Relaxed crystal structures

Na3AlF6 (Immm), relaxed in r2SCAN:
{"group": "Immm", "cell": {"a": 5.445, "b": 5.711, "c": 7.905}, "sites": [["Na", "2a", 0, 0, 0], ["Na", "4j", 0.5, 0, 0.281], ["Al", "2c", 0.5, 0.5, 0], ["F", "4i", 0, 0, 0.2726], ["F", "8n", 0.2633, 0.281, 0]]}

Rb3TlF6 (I4/mmm), relaxed in r2SCAN:
{"group": "I4/mmm", "cell": {"a": 6.819, "c": 9.742}, "sites": [["Rb", "2a", 0, 0, 0], ["Rb", "4d", 0, 0.5, 0.25], ["Tl", "2b", 0, 0, 0.5], ["F", "4e", 0, 0, 0.269], ["F", "8j", 0.1876, 0.5, 0]]}

Tl3AlF6 (R-3), relaxed in r2SCAN:
{"group": "R-3", "cell": {"a": 6.505, "c": 14.09}, "sites": [["Tl", "3a", 0, 0, 0], ["Tl", "6c", 0, 0, 0.2558], ["Al", "3b", 0, 0, 0.5], ["F", "18f", 0.0481, 0.2468, 0.5758]]}

K3GaF6 (Fm-3m), relaxed in r2SCAN:
{"group": "Fm-3m", "cell": {"a": 8.694}, "sites": [["K", "4a", 0, 0, 0], ["K", "8c", 0.25, 0.25, 0.25], ["Ga", "4b", 0.5, 0.5, 0.5], ["F", "24e", 0.2827, 0, 0]]}

Cs3TlF6 (I4/mmm), relaxed in r2SCAN:
{"group": "I4/mmm", "cell": {"a": 6.884, "c": 10.311}, "sites": [["Cs", "2a", 0, 0, 0], ["Cs", "4d", 0, 0.5, 0.25], ["Tl", "2b", 0, 0, 0.5], ["F", "4e", 0, 0, 0.2795], ["F", "8j", 0.1905, 0.5, 0]]}

NaTl3F6 (Fm-3m), relaxed in r2SCAN:
{"group": "Fm-3m", "cell": {"a": 8.773}, "sites": [["Na", "4a", 0, 0, 0], ["Tl", "4b", 0.5, 0.5, 0.5], ["Tl", "8c", 0.25, 0.25, 0.25], ["F", "24e", 0.2537, 0, 0]]}

Li3AgF6 (R3), relaxed in r2SCAN:
{"group": "R3", "cell": {"a": 5.095, "c": 13.898}, "sites": [["Li", "3a", 0, 0, 0], ["Li", "3a", 0, 0, 0.2024], ["Li", "3a", 0, 0, 0.4918], ["Ag", "3a", 0, 0, 0.6958], ["F", "9b", 0.0048, 0.686, 0.6013], ["F", "9b", 0.008, 0.3085, 0.1028]]}

Cs3AgF6 (I4/mmm), relaxed in r2SCAN:
{"group": "I4/mmm", "cell": {"a": 6.286, "c": 11.143}, "sites": [["Cs", "2a", 0, 0, 0], ["Cs", "4d", 0, 0.5, 0.25], ["Ag", "2b", 0, 0, 0.5], ["F", "4e", 0, 0, 0.2599], ["F", "8j", 0.1942, 0.5, 0]]}

KAg3F6 (Cmmm), relaxed in r2SCAN:
{"group": "Cmmm", "cell": {"a": 7.833, "b": 11.505, "c": 3.675}, "sites": [["K", "2a", 0, 0, 0], ["Ag", "2b", 0.5, 0, 0], ["Ag", "4f", 0.25, 0.25, 0.5], ["F", "4j", 0, 0.1724, 0.5], ["F", "8p", 0.1919, 0.3762, 0]]}
